Relaxed structures from a DFT study of these cases:
- Al on In's site with added H near the interface of amorphous Al2O3 on bixbyite In2O3(001)
- Al on In's site near the interface of amorphous Al2O3 on bixbyite In2O3(001)

They can include metastable forms and reference structures, such as a clean host or a free molecule. Learned potentials proposed many of the starting structures, and made any amorphous part.

A periodic cell (Al45In47O138), relaxed in r2SCAN:
230
Lattice="10.1571 0 0 0 10.1571 0 0 0 26.5713" pbc="T T T"
O 6.475 4.018 0.144
O 1.957 4.524 0.255
O 3.876 9.483 0.346
In 2.675 7.776 0.947
In 7.873 2.695 1.125
In 0.083 4.963 1.079
In 7.6 7.76 1.139
In 0.212 9.841 1.069
In 2.704 2.796 1.232
In 5.287 0.579 1.253
In 5.344 5.438 1.253
O 9.31 1.244 2.107
O 1.192 6.441 2.144
O 6.306 9.099 2.142
O 4.195 4.041 2.239
O 4.003 6.798 2.332
O 1.715 9.171 2.419
O 8.737 4.139 2.49
O 6.79 6.342 2.529
O 9.07 8.66 2.474
O 3.655 1.342 2.553
O 6.499 1.741 2.636
O 1.364 3.636 2.679
In 7.82 0.12 3.337
In 2.65 5.247 3.322
In 9.973 2.675 3.693
In 0.474 7.76 3.66
In 5.514 7.76 3.677
In 4.907 2.678 3.774
In 2.658 0.153 4.001
In 7.783 5.223 4.071
O 1.34 1.7 4.845
O 6.434 3.673 4.85
O 9.099 6.809 4.828
O 3.995 8.717 4.771
O 8.737 1.266 4.886
O 3.646 4.136 4.919
O 1.721 6.353 4.893
O 6.785 9.186 4.874
O 1.239 9.106 5.223
O 4.092 1.328 5.292
O 9.195 4.029 5.276
O 6.312 6.433 5.25
In 0.142 0.488 6.243
In 2.675 2.698 6.242
In 0.147 5.581 6.244
In 2.66 7.771 6.235
In 7.747 7.773 6.234
In 5.22 9.955 6.23
In 7.767 2.687 6.253
In 5.211 4.893 6.258
O 6.335 1.344 7.203
O 1.251 4.037 7.222
O 4.093 6.433 7.22
O 9.172 9.113 7.215
O 1.705 1.27 7.596
O 6.789 4.119 7.594
O 8.713 6.351 7.598
O 3.634 9.193 7.56
O 9.102 1.724 7.673
O 4.018 3.656 7.687
O 1.317 6.809 7.67
O 6.403 8.726 7.659
In 7.748 0.146 8.446
In 2.67 5.233 8.45
In 0.488 2.686 8.791
In 5.562 2.691 8.798
In 4.858 7.78 8.786
In 9.922 7.768 8.807
In 2.659 0.146 9.12
In 7.745 5.244 9.138
O 4.007 1.708 9.922
O 9.103 3.649 9.938
O 6.401 6.826 9.95
O 1.31 8.737 9.907
O 6.781 1.274 9.962
O 1.698 4.11 9.989
O 3.624 6.371 9.978
O 8.7 9.184 10.002
O 4.079 9.137 10.33
O 1.228 1.331 10.376
O 6.371 4.059 10.352
O 9.142 6.418 10.403
In 5.186 0.506 11.349
In 2.671 2.65 11.341
In 7.773 2.688 11.313
In 0.12 4.859 11.324
In 5.229 5.602 11.325
In 2.675 7.811 11.313
In 7.701 7.773 11.403
In 0.1 9.959 11.358
O 4.11 4.032 12.137
O 1.226 6.397 12.32
O 6.282 9.118 12.273
O 9.147 1.36 12.383
O 6.41 1.812 12.647
O 1.293 3.614 12.717
O 4.015 6.864 12.701
O 1.676 9.154 12.673
O 3.637 1.306 12.812
O 8.734 4.197 12.812
O 6.751 6.234 12.834
O 9.096 8.711 12.752
In 2.706 5.228 13.355
In 7.606 0.116 13.534
In 0.407 7.627 13.842
In 10.022 2.649 13.919
In 4.94 2.774 13.855
Al 7.81 5.254 13.908
In 5.373 7.66 14.132
In 2.58 0.066 14.257
O 3.584 4.021 14.751
O 8.7 6.572 14.791
O 6.754 4.065 14.887
O 7.007 8.784 14.877
O 4.298 9.299 14.918
O 1.126 1.389 15.058
O 8.725 1.026 15.163
O 2.09 6.351 15.155
O 6.052 1.535 15.262
O 1.069 8.878 15.409
O 9.131 3.573 15.66
O 5.003 6.191 15.653
Al 7.617 2.37 15.752
Al 8.076 7.913 15.909
Al 4.925 0.378 16.036
Al 10.152 0.148 16.062
O 3.444 1.311 16.247
Al 3.234 5.049 16.187
Al 5.974 4.902 16.29
O 1.58 3.937 16.364
Al 1.951 2.163 16.665
Al 10.138 4.645 16.72
Al 1.611 7.204 16.677
O 9.143 8.989 16.873
O 4.663 4.012 17.063
O 0.016 6.423 17.063
O 7.049 7.522 17.275
O 7.444 4.906 17.385
O 0.676 1.07 17.482
O 7.399 2.125 17.528
O 5.643 9.945 17.509
O 2.795 6.094 17.624
O 1.426 8.438 18.003
O 2.437 2.801 18.447
Al 8.008 3.511 18.436
O 9.757 3.985 18.395
Al 7.614 6.331 18.411
Al 9.837 8.199 18.375
Al 4.17 3.19 18.513
Al 5.867 8.323 18.486
Al 6.576 0.851 18.643
O 4.155 8.005 18.899
Al 0.796 0.749 19.232
Al 2.608 8.711 19.291
O 5.041 1.825 19.354
Al 1.113 3.615 19.358
Al 3.371 6.221 19.355
O 6.236 6.636 19.4
O 8.926 6.989 19.438
O 6.878 9.417 19.507
O 4.301 4.574 19.611
O 9.754 9.591 19.58
O 2.485 0.262 19.713
O 6.941 3.949 19.729
O 7.73 1.471 20.025
O 0.332 2.203 20.164
O 1.917 4.885 20.274
O 2.142 7.338 20.282
Al 5.947 5.346 20.587
Al 8.241 9.865 20.633
Al 3.957 1.018 20.742
Al 6.491 2.584 20.896
O 4.308 6.281 21.187
Al 8.574 6.808 21.25
Al 3.688 4.252 21.384
Al 9.274 2.284 21.542
O 3.111 2.481 21.485
Al 1.682 6.188 21.627
O 5.554 1.233 21.719
O 7.316 5.704 21.735
O 5.449 3.963 21.772
O 7.898 8.4 21.776
O 3.755 9.515 21.758
O 9.179 0.554 22.003
O 10.067 6.139 21.985
O 7.766 2.964 22.092
Al 4.004 7.736 22.17
O 0.164 3.408 22.485
O 2.525 4.683 22.699
Al 1.844 2.871 22.803
O 2.416 7.367 22.849
O 1.504 0.988 22.936
Al 6.944 4.252 23.071
Al 2.951 0.016 23.188
Al 6.952 8.314 23.327
Al 0.013 0.097 23.387
Al 9.969 4.971 23.385
Al 5.745 1.206 23.465
O 5.231 7.753 23.474
O 0.124 8.592 23.947
O 6.912 10.039 23.974
O 4.123 0.941 24.115
O 6.176 2.747 24.161
O 8.445 4.691 24.156
O 6.134 5.405 24.165
O 7.962 7.4 24.424
O 0.868 5.891 24.547
Al 1.772 7.72 24.527
O 1.663 3.16 24.591
O 2.514 9.366 24.643
O 9.498 1.071 24.774
Al 4.841 6.373 24.883
Al 2.338 4.877 25.136
Al 7.506 5.82 25.243
O 4.122 4.599 25.315
Al 7.933 0.366 25.373
O 3.147 6.827 25.44
Al 9.463 7.793 25.389
Al 0.476 2.264 25.569
Al 5.279 3.278 25.577
Al 3.24 0.484 25.742
O 6.035 6.744 26.287
O 0.89 8.091 26.322
O 8.62 9.162 26.309
O 4.227 2.015 26.434
O 1.599 1.181 26.525
O 6.949 1.176 26.524
O 8.801 6.354 26.534
O 9.592 3.228 26.563

A periodic cell (Al45In47O138), relaxed in r2SCAN:
230
Lattice="10.1571 0 0 0 10.1571 0 0 0 26.5713" pbc="T T T"
O 6.471 4.011 0.139
O 1.95 4.509 0.243
O 3.872 9.475 0.345
In 2.672 7.768 0.943
In 7.866 2.689 1.123
In 0.082 4.956 1.073
In 7.595 7.755 1.136
In 0.207 9.832 1.064
In 2.699 2.792 1.227
In 5.281 0.574 1.252
In 5.341 5.432 1.255
O 9.308 1.24 2.103
O 1.191 6.437 2.138
O 6.304 9.098 2.136
O 4.188 4.038 2.235
O 4 6.795 2.333
O 1.713 9.169 2.414
O 3.651 1.343 2.549
O 8.731 4.138 2.485
O 6.785 6.342 2.526
O 9.066 8.658 2.466
O 6.493 1.741 2.633
O 1.36 3.637 2.673
In 7.82 0.124 3.331
In 2.645 5.249 3.319
In 9.967 2.681 3.687
In 0.473 7.765 3.652
In 5.509 7.765 3.672
In 4.904 2.683 3.772
In 2.649 0.162 3.997
In 7.782 5.232 4.065
O 1.338 1.716 4.845
O 6.43 3.688 4.84
O 9.096 6.821 4.815
O 3.993 8.731 4.762
O 8.733 1.278 4.882
O 3.642 4.146 4.917
O 1.719 6.363 4.886
O 6.781 9.197 4.861
O 6.309 6.447 5.245
O 1.235 9.121 5.216
O 4.083 1.343 5.288
O 9.198 4.042 5.268
In 0.143 0.511 6.242
In 2.67 2.716 6.244
In 7.767 2.707 6.243
In 0.146 5.596 6.235
In 2.659 7.786 6.224
In 7.744 7.791 6.223
In 5.218 9.975 6.216
In 5.207 4.91 6.254
O 6.329 1.371 7.189
O 1.245 4.057 7.233
O 4.083 6.448 7.21
O 9.169 9.137 7.196
O 3.628 9.219 7.549
O 1.697 1.299 7.603
O 6.792 4.138 7.579
O 8.719 6.372 7.576
O 6.4 8.761 7.638
O 9.104 1.756 7.672
O 4.013 3.677 7.689
O 1.322 6.829 7.658
In 7.742 0.182 8.428
In 2.657 5.248 8.457
In 0.479 2.721 8.809
In 5.564 2.711 8.79
In 4.85 7.806 8.759
In 9.936 7.797 8.78
In 2.662 0.178 9.116
In 7.758 5.262 9.118
O 3.998 1.745 9.928
O 6.4 6.842 9.864
O 1.311 8.775 9.892
O 6.788 1.308 9.957
O 9.098 3.682 9.966
O 1.68 4.146 10.023
O 3.615 6.397 9.969
O 8.71 9.224 9.962
O 6.36 4.078 10.326
O 4.077 9.162 10.323
O 1.236 1.371 10.382
O 9.176 6.447 10.364
In 5.187 0.543 11.322
In 5.221 5.612 11.273
In 2.66 7.834 11.301
In 7.718 7.8 11.307
In 0.096 10.012 11.337
In 2.664 2.687 11.366
In 7.76 2.759 11.352
In 0.087 4.891 11.392
O 4.114 4.046 12.163
O 6.281 9.136 12.236
O 1.242 6.426 12.342
O 9.158 1.423 12.387
O 6.4 1.809 12.626
O 6.81 6.285 12.617
O 4.035 6.896 12.679
O 9.073 8.777 12.682
O 1.657 9.178 12.655
O 3.637 1.324 12.842
O 1.318 3.653 12.793
O 8.685 4.269 12.882
In 2.747 5.275 13.378
In 7.635 0.16 13.504
In 0.326 7.665 13.799
In 4.963 2.745 13.894
In 5.504 7.792 13.898
In 10.007 2.685 13.962
Al 7.64 5.396 13.973
In 2.588 0.029 14.25
O 8.803 6.64 14.708
O 3.891 4.297 14.801
O 6.805 3.8 14.878
O 7.024 8.875 14.862
O 4.275 9.194 14.936
O 1.122 1.329 15.06
O 8.746 0.991 15.167
O 6.051 1.411 15.242
O 6.288 6.22 15.182
O 2.198 6.268 15.227
O 1.102 8.803 15.409
Al 7.607 2.291 15.748
O 9.151 3.498 15.738
Al 7.945 7.82 15.868
Al 4.934 0.287 16.029
Al 10.133 0.068 16.053
O 3.473 1.298 16.209
Al 6.085 4.806 16.192
O 1.573 3.828 16.307
Al 3.052 4.898 16.267
Al 1.94 2.05 16.671
Al 1.608 7.19 16.655
Al 10.128 4.585 16.751
O 9.124 8.889 16.824
O 4.699 4.14 17.087
O 0.055 6.347 17.063
O 7.481 4.867 17.395
O 7.028 7.547 17.356
O 0.676 0.989 17.488
O 7.367 2.092 17.532
O 5.607 9.915 17.545
O 2.799 6.042 17.65
O 1.407 8.394 18.007
Al 9.806 8.132 18.342
O 2.469 2.801 18.411
Al 8.019 3.465 18.447
O 9.785 3.919 18.422
Al 7.568 6.293 18.43
Al 4.209 3.208 18.505
Al 5.855 8.312 18.545
Al 6.554 0.836 18.654
O 4.137 7.966 18.909
Al 0.768 0.675 19.24
Al 2.587 8.668 19.296
O 5.039 1.823 19.352
Al 1.138 3.557 19.386
Al 3.378 6.194 19.38
O 6.217 6.618 19.448
O 8.912 6.93 19.433
O 4.307 4.555 19.635
O 6.826 9.426 19.568
O 9.717 9.532 19.565
O 2.473 0.225 19.707
O 6.941 3.93 19.732
O 7.747 1.467 20.021
O 0.352 2.14 20.172
O 1.929 4.836 20.303
O 2.128 7.298 20.29
Al 5.941 5.317 20.615
Al 8.229 9.832 20.644
Al 3.949 0.997 20.739
Al 6.489 2.566 20.901
O 4.292 6.253 21.21
Al 8.571 6.771 21.247
Al 3.679 4.226 21.399
Al 9.263 2.25 21.531
O 3.1 2.454 21.485
Al 1.678 6.158 21.642
O 5.548 1.212 21.713
O 5.443 3.934 21.786
O 7.317 5.668 21.753
O 7.898 8.363 21.778
O 3.746 9.493 21.759
O 9.172 0.521 22.001
O 10.063 6.109 21.987
O 7.761 2.932 22.101
Al 3.996 7.716 22.182
O 0.154 3.382 22.47
O 2.521 4.654 22.725
Al 1.83 2.84 22.804
O 1.493 0.963 22.934
O 2.408 7.347 22.856
Al 6.944 4.222 23.084
Al 2.943 10.153 23.188
Al 6.95 8.287 23.328
Al 0.004 0.074 23.39
Al 9.961 4.942 23.387
Al 5.738 1.184 23.461
O 5.228 7.731 23.477
O 0.117 8.57 23.948
O 6.905 10.016 23.97
O 4.115 0.925 24.11
O 6.173 2.721 24.165
O 8.442 4.66 24.167
O 6.13 5.379 24.172
O 7.957 7.373 24.427
O 0.858 5.87 24.546
Al 1.765 7.703 24.534
O 1.645 3.134 24.588
O 2.507 9.351 24.646
O 9.489 1.052 24.772
Al 4.835 6.353 24.885
Al 2.329 4.853 25.119
O 4.113 4.581 25.307
Al 7.501 5.795 25.252
Al 7.923 0.35 25.37
O 3.143 6.814 25.442
Al 9.456 7.772 25.388
Al 0.463 2.246 25.572
Al 5.273 3.266 25.573
Al 3.233 0.472 25.741
O 6.028 6.731 26.286
O 0.883 8.074 26.32
O 8.614 9.146 26.303
O 4.22 2.005 26.429
O 1.591 1.166 26.525
O 6.945 1.164 26.524
O 8.795 6.339 26.538
O 9.585 3.216 26.563

A periodic cell (Al45In47O138, charge +1, net moment 1 μB), relaxed in r2SCAN:
230
Lattice="10.1571 0 0 0 10.1571 0 0 0 26.5713" pbc="T T T"
O 6.693 4.105 0.069
O 2.111 4.526 0.154
O 3.89 9.342 0.323
In 0.179 4.933 1.006
In 2.623 7.716 0.977
In 0.208 9.79 1.077
In 7.947 2.699 1.177
In 2.748 2.759 1.184
In 5.297 5.393 1.165
In 7.617 7.705 1.177
In 5.253 0.49 1.302
O 9.315 1.214 2.093
O 1.202 6.399 2.126
O 6.324 9.065 2.146
O 4.252 3.969 2.203
O 3.993 6.738 2.309
O 1.713 9.125 2.421
O 8.81 4.144 2.489
O 6.755 6.278 2.501
O 9.082 8.627 2.477
O 3.657 1.293 2.554
O 6.517 1.707 2.6
O 1.399 3.61 2.599
In 2.678 5.203 3.317
In 7.837 0.099 3.355
In 10.013 2.676 3.693
In 0.485 7.724 3.673
In 5.514 7.709 3.675
In 4.931 2.643 3.774
In 2.662 0.126 4.012
In 7.795 5.202 4.055
O 1.362 1.695 4.833
O 6.456 3.649 4.835
O 9.104 6.79 4.819
O 4.004 8.688 4.753
O 8.762 1.26 4.873
O 3.668 4.109 4.896
O 1.735 6.328 4.874
O 6.791 9.16 4.862
O 6.329 6.41 5.238
O 1.248 9.092 5.22
O 4.105 1.307 5.284
O 9.216 4.016 5.266
In 0.156 0.482 6.246
In 2.696 2.685 6.245
In 0.156 5.568 6.248
In 2.674 7.754 6.233
In 7.758 7.76 6.234
In 5.235 9.941 6.228
In 7.786 2.68 6.252
In 5.229 4.878 6.253
O 6.349 1.339 7.192
O 1.272 4.03 7.216
O 4.11 6.424 7.208
O 9.18 9.108 7.206
O 3.643 9.188 7.548
O 1.717 1.267 7.587
O 6.808 4.117 7.586
O 8.727 6.347 7.592
O 6.415 8.72 7.65
O 9.119 1.722 7.668
O 4.035 3.652 7.673
O 1.328 6.804 7.659
In 7.757 0.147 8.442
In 2.688 5.232 8.448
In 0.498 2.693 8.79
In 5.58 2.695 8.796
In 4.867 7.783 8.783
In 9.936 7.772 8.804
In 2.674 0.154 9.115
In 7.756 5.253 9.139
O 4.016 1.725 9.918
O 9.118 3.665 9.938
O 6.415 6.841 9.944
O 1.32 8.749 9.894
O 6.797 1.285 9.955
O 1.707 4.124 9.986
O 3.635 6.381 9.973
O 8.712 9.195 9.996
O 6.381 4.074 10.349
O 4.09 9.15 10.321
O 1.242 1.346 10.367
O 9.155 6.433 10.398
In 5.193 0.523 11.342
In 2.679 2.673 11.338
In 7.79 2.706 11.308
In 0.134 4.881 11.328
In 5.246 5.627 11.326
In 2.679 7.827 11.304
In 0.106 9.981 11.348
In 7.711 7.793 11.399
O 4.117 4.064 12.137
O 1.233 6.423 12.332
O 6.285 9.141 12.273
O 9.168 1.392 12.386
O 6.42 1.834 12.63
O 1.313 3.642 12.725
O 4.022 6.898 12.698
O 9.1 8.739 12.75
O 1.68 9.181 12.656
O 3.642 1.342 12.811
O 8.756 4.231 12.828
O 6.774 6.268 12.822
In 2.718 5.262 13.368
In 7.624 0.158 13.521
In 4.955 2.827 13.821
In 0.412 7.664 13.846
In 10.034 2.696 13.936
Al 7.825 5.301 13.91
In 5.368 7.734 14.11
In 2.555 0.108 14.235
O 3.625 4.08 14.766
O 8.707 6.611 14.822
O 6.789 4.095 14.882
O 6.997 8.842 14.865
O 4.284 9.386 14.927
O 1.145 1.446 15.09
O 8.731 1.083 15.159
O 6.052 1.623 15.249
O 2.093 6.389 15.174
O 1.071 8.939 15.39
O 5.069 6.25 15.62
O 9.172 3.623 15.709
Al 7.633 2.433 15.753
Al 8.047 7.958 15.892
Al 4.902 0.5 16.01
Al 10.148 0.188 16.069
Al 3.24 5.086 16.208
Al 5.969 4.92 16.262
O 3.452 1.415 16.354
O 1.614 4.01 16.419
Al 1.928 2.216 16.718
Al 1.669 7.257 16.695
Al 0.008 4.698 16.785
O 9.127 9.01 16.851
O 4.661 4.086 17.11
O 0.077 6.482 17.154
O 7.007 7.595 17.273
O 7.442 4.949 17.369
O 5.696 10.077 17.44
O 0.635 1.117 17.504
O 7.418 2.194 17.532
O 2.946 6.221 17.617
O 1.395 8.518 17.969
Al 9.802 8.149 18.321
Al 5.853 8.517 18.344
Al 8.018 3.579 18.445
Al 7.425 6.354 18.406
O 2.386 2.856 18.521
Al 4.124 3.229 18.536
O 9.773 4.042 18.469
Al 6.586 0.935 18.63
O 4.185 8.242 18.855
Al 0.735 0.749 19.245
O 5.908 6.509 19.233
Al 2.574 8.763 19.236
Al 3.814 6.421 19.251
O 5.023 1.862 19.363
O 8.746 6.99 19.425
Al 1.089 3.615 19.496
O 6.857 9.448 19.471
O 9.722 9.551 19.579
O 2.429 0.285 19.728
O 6.909 3.979 19.725
O 4.189 4.58 19.685
O 7.702 1.482 20.02
O 2.216 7.288 20.12
O 0.276 2.185 20.216
Al 5.866 5.296 20.602
Al 8.21 9.888 20.611
Al 3.921 1.018 20.731
O 1.81 4.736 20.669
Al 6.468 2.58 20.883
O 4.361 6.342 21.195
Al 8.459 6.827 21.232
Al 1.516 6.342 21.423
O 3.067 2.421 21.514
Al 3.591 4.225 21.469
Al 9.278 2.295 21.621
O 5.538 1.205 21.703
O 7.183 5.764 21.747
O 3.71 9.493 21.747
O 5.409 3.93 21.779
O 7.848 8.429 21.764
O 9.957 6.168 21.939
O 9.125 0.554 22.025
O 7.756 3.013 22.066
Al 3.955 7.738 22.158
O 0.186 3.386 22.602
O 2.323 7.302 22.735
Al 1.883 2.79 22.913
O 1.458 0.916 22.967
Al 6.828 4.217 23.074
O 2.828 4.433 23.086
Al 2.913 10.127 23.182
Al 6.963 8.337 23.324
Al 10.116 0.049 23.393
Al 5.7 1.165 23.439
Al 9.881 4.973 23.364
O 5.217 7.827 23.466
O 0.058 8.536 23.942
O 6.89 10.033 23.994
O 4.097 0.869 24.125
O 6.174 2.7 24.128
O 8.319 4.708 24.117
O 5.914 5.335 24.251
O 7.863 7.335 24.443
O 0.855 5.802 24.483
Al 1.717 7.59 24.473
O 2.531 9.223 24.603
O 1.722 2.979 24.691
O 9.473 1.025 24.795
Al 2.467 4.757 24.936
Al 4.909 6.67 24.853
O 3.182 6.649 25.247
Al 7.891 0.389 25.389
Al 7.426 5.698 25.353
Al 9.387 7.761 25.387
Al 0.491 2.154 25.599
O 4.288 4.361 25.607
Al 3.231 0.354 25.738
Al 5.534 2.992 25.733
O 6.019 6.797 26.3
O 0.877 7.993 26.284
O 8.566 9.163 26.322
O 6.865 1.35 26.425
O 1.603 1.046 26.547
O 4.264 1.863 26.477
O 8.789 6.321 26.531
O 9.659 3.195 26.567

A periodic cell (Al45In47O138, charge +1, net moment 1 μB), relaxed in r2SCAN:
230
Lattice="10.1571 0 0 0 10.1571 0 0 0 26.5713" pbc="T T T"
O 6.481 4.03 0.127
O 1.959 4.526 0.277
O 3.875 9.482 0.346
In 2.675 7.777 0.953
In 7.873 2.698 1.12
In 0.079 4.966 1.087
In 7.603 7.76 1.144
In 0.213 9.84 1.071
In 2.706 2.791 1.241
In 5.29 0.576 1.251
In 5.349 5.437 1.258
O 9.312 1.245 2.103
O 1.195 6.441 2.149
O 6.309 9.099 2.145
O 4.203 4.037 2.24
O 4.006 6.796 2.336
O 1.718 9.172 2.422
O 8.74 4.135 2.492
O 6.796 6.34 2.533
O 9.074 8.659 2.477
O 3.663 1.338 2.556
O 6.505 1.742 2.632
O 1.371 3.633 2.689
In 7.824 0.12 3.334
In 2.657 5.246 3.321
In 9.979 2.669 3.691
In 0.481 7.761 3.662
In 5.521 7.756 3.677
In 4.918 2.674 3.772
In 2.668 0.148 4.002
In 7.792 5.219 4.072
O 1.349 1.696 4.848
O 9.112 6.803 4.829
O 4.007 8.713 4.779
O 8.745 1.26 4.886
O 6.445 3.667 4.854
O 3.658 4.135 4.921
O 1.735 6.35 4.898
O 6.795 9.183 4.878
O 1.254 9.101 5.229
O 4.106 1.324 5.295
O 9.207 4.023 5.28
O 6.322 6.429 5.253
In 0.154 0.483 6.235
In 2.688 2.697 6.233
In 7.78 2.679 6.247
In 0.165 5.575 6.237
In 2.679 7.765 6.235
In 7.758 7.768 6.227
In 5.233 9.949 6.229
In 5.223 4.888 6.253
O 6.348 1.335 7.213
O 1.272 4.038 7.23
O 4.115 6.428 7.234
O 9.187 9.108 7.212
O 1.722 1.269 7.598
O 6.802 4.111 7.595
O 8.731 6.349 7.595
O 3.658 9.182 7.572
O 9.115 1.714 7.672
O 4.029 3.648 7.692
O 1.342 6.803 7.675
O 6.422 8.715 7.671
In 7.764 0.138 8.441
In 2.697 5.232 8.454
In 0.503 2.687 8.771
In 5.577 2.686 8.786
In 4.885 7.765 8.794
In 9.947 7.77 8.784
In 2.686 0.15 9.108
In 7.769 5.234 9.122
O 4.027 1.716 9.944
O 9.128 3.654 9.912
O 1.337 8.742 9.899
O 6.802 1.267 9.973
O 1.72 4.113 10.005
O 3.661 6.353 10.004
O 6.434 6.81 9.977
O 8.721 9.176 10
O 4.101 9.139 10.342
O 1.253 1.344 10.373
O 6.374 4.05 10.351
O 9.19 6.416 10.386
In 5.212 0.508 11.329
In 2.677 2.661 11.338
In 7.793 2.709 11.295
In 0.153 4.863 11.314
In 2.693 7.809 11.3
In 0.13 9.966 11.319
In 5.294 5.586 11.37
In 7.767 7.721 11.394
O 4.117 4.03 12.193
O 1.238 6.419 12.338
O 6.31 9.089 12.255
O 9.19 1.374 12.373
O 6.438 1.799 12.653
O 8.736 4.186 12.71
O 4.061 6.88 12.697
O 9.11 8.747 12.724
O 1.678 9.153 12.672
O 3.629 1.321 12.847
O 1.378 3.651 12.779
O 6.842 6.178 12.934
In 7.691 0.141 13.439
In 2.734 5.294 13.379
In 4.928 2.787 13.802
In 0.383 7.654 13.838
In 10.015 2.712 13.906
In 5.516 7.785 13.935
Al 8.057 5.164 14.082
In 2.546 0.064 14.259
O 4.013 4.465 14.818
O 8.721 6.754 14.784
O 7.005 8.962 14.888
O 4.209 9.152 14.932
O 6.804 3.84 14.964
O 1.045 1.384 15.066
O 8.666 1.19 15.179
O 5.806 1.435 15.232
O 9.31 4.22 15.241
O 2.067 6.304 15.209
O 1.06 8.878 15.434
Al 7.297 2.174 15.731
O 5.454 6.33 15.654
Al 8.026 8.005 15.892
Al 4.796 0.238 16.049
Al 10.11 0.174 16.082
O 3.33 1.207 16.234
O 1.616 3.875 16.3
Al 5.955 4.745 16.275
Al 3.079 4.96 16.288
Al 0.054 4.79 16.64
Al 1.895 2.099 16.712
Al 1.644 7.312 16.661
O 9.101 9.031 16.884
O 4.597 4.005 17.114
O 0.063 6.521 17.12
O 6.982 7.522 17.226
O 7.421 4.882 17.349
O 0.604 1.079 17.511
O 7.302 2.115 17.5
O 5.579 9.913 17.521
O 2.802 6.12 17.625
O 1.435 8.503 18.011
O 9.757 3.955 18.234
O 2.391 2.802 18.433
Al 7.992 3.493 18.393
Al 7.563 6.316 18.37
Al 9.844 8.16 18.358
Al 5.812 8.301 18.512
Al 4.123 3.174 18.572
Al 6.507 0.822 18.663
O 4.109 8.013 18.93
Al 0.738 0.737 19.264
Al 1.056 3.628 19.329
O 6.178 6.607 19.347
Al 2.578 8.736 19.341
O 4.986 1.794 19.352
Al 3.314 6.221 19.393
O 8.871 6.97 19.406
O 6.838 9.386 19.508
O 4.254 4.561 19.643
O 9.722 9.56 19.581
O 2.435 0.29 19.746
O 6.928 3.934 19.696
O 7.678 1.446 19.988
O 0.262 2.232 20.141
O 1.837 4.925 20.209
O 2.091 7.352 20.296
Al 5.931 5.343 20.575
Al 8.212 9.854 20.63
Al 3.935 1.015 20.771
Al 6.495 2.579 20.894
O 4.287 6.287 21.183
Al 8.557 6.808 21.239
Al 3.706 4.245 21.418
O 3.103 2.489 21.494
Al 9.283 2.294 21.58
Al 1.651 6.185 21.632
O 5.546 1.236 21.718
O 7.296 5.705 21.706
O 5.457 3.96 21.766
O 7.88 8.397 21.772
O 3.733 9.514 21.757
O 9.17 0.556 21.989
O 10.039 6.139 21.988
O 7.766 2.97 22.076
Al 3.989 7.734 22.186
O 0.161 3.414 22.504
O 2.496 4.693 22.655
Al 1.84 2.878 22.816
O 1.49 0.992 22.93
O 2.4 7.365 22.854
Al 6.936 4.25 23.074
Al 2.932 0.013 23.196
Al 6.943 8.312 23.335
Al -0.001 0.094 23.386
Al 9.955 4.979 23.399
Al 5.736 1.202 23.469
O 5.219 7.758 23.477
O 0.112 8.592 23.947
O 6.909 10.04 23.971
O 4.112 0.94 24.11
O 6.167 2.75 24.15
O 8.429 4.687 24.154
O 6.123 5.412 24.153
O 7.953 7.394 24.425
Al 1.76 7.721 24.537
O 1.671 3.169 24.597
O 0.863 5.887 24.551
O 2.503 9.366 24.651
O 9.493 1.077 24.767
Al 4.833 6.371 24.889
Al 2.332 4.889 25.169
O 4.115 4.596 25.302
Al 7.49 5.814 25.252
Al 7.93 0.369 25.373
O 3.136 6.821 25.445
Al 9.45 7.793 25.392
Al 0.476 2.267 25.57
Al 5.275 3.278 25.574
Al 3.236 0.485 25.748
O 6.026 6.742 26.287
O 0.883 8.086 26.322
O 8.615 9.165 26.31
O 4.225 2.016 26.433
O 1.597 1.183 26.526
O 6.943 1.185 26.516
O 8.794 6.354 26.536
O 9.593 3.236 26.559
